Relaxed surfaces of RbNi2B2 (Cmcm)

Miller indices refer to the conventional cell with roughly a = 6.1 Å, b = 4.7 Å, c = 12.0 Å. A slab's termination, or an adsorbate's site, needn't be the most stable one. Unless it was free, the lattice is the bulk crystal's, which may come from another functional.

A (001) slab with Rb beyond the crystal's formula (4 B, 4 Ni and 3 Rb atoms), relaxed in r2SCAN:
11
Lattice="3.8581 0 0 -0.9504 3.7393 0 0 0 27.938" pbc="T T F"
Rb 0.81 1.042 8.052
B 2.384 3.065 10.856
Ni 2.432 1.105 10.954
Ni 0.472 2.629 10.954
B 0.521 0.669 11.067
Rb 2.104 2.705 13.969
B 0.521 0.669 16.871
Ni 2.432 1.105 16.984
Ni 0.472 2.629 16.984
B 2.384 3.065 17.082
Rb 0.81 1.042 19.886

A (001) slab with Rb6 beyond the crystal's formula (8 B, 8 Ni and 10 Rb atoms), relaxed in r2SCAN:
26
Lattice="3.8581 0 0 1.9007 7.4785 0 0 0 39.9761" pbc="T T F"
Rb 3.646 6.528 6.936
Rb 1.509 2.835 9.74
Rb 3.246 0.977 14.077
Rb 3.627 4.798 14.063
B 1.411 3.046 16.868
B 2.363 6.787 16.891
Ni 1.366 1.087 16.972
Ni 3.321 2.611 16.979
Ni 2.312 4.827 16.985
Ni 4.275 6.35 16.962
B 3.275 0.652 17.1
B 4.225 4.39 17.071
Rb 1.558 2.716 19.988
Rb 2.842 6.42 19.988
B 3.275 0.652 22.876
B 4.225 4.39 22.905
Ni 1.366 1.087 23.004
Ni 3.321 2.611 22.997
Ni 2.312 4.827 22.991
Ni 4.275 6.35 23.014
B 1.411 3.046 23.108
B 2.363 6.787 23.085
Rb 3.246 0.977 25.899
Rb 3.627 4.798 25.913
Rb 1.509 2.835 30.236
Rb 3.646 6.528 33.041

A (001) slab (8 B, 8 Ni and 4 Rb atoms), relaxed in r2SCAN:
20
Lattice="4.7368 0 0 0 6.0913 0 0 0 27.938" pbc="T T F"
Rb 3.241 0 8.169
B 3.242 3.046 10.844
B 0.871 0 10.909
Ni 0.019 1.8 10.938
B 1.529 3.046 10.948
Ni 0.019 4.291 10.938
Ni 2.387 1.245 10.986
Ni 2.387 4.846 10.986
B 3.906 0 11.108
Rb 3.713 3.046 13.93
Rb 1.344 0 14.008
B 1.538 3.046 16.831
B 3.898 0 16.99
Ni 2.388 1.245 17
Ni 0.019 1.8 16.952
B 3.239 3.046 17.029
Ni 0.019 4.291 16.952
Ni 2.388 4.846 17
B 0.874 0 17.094
Rb 0.872 3.046 19.77
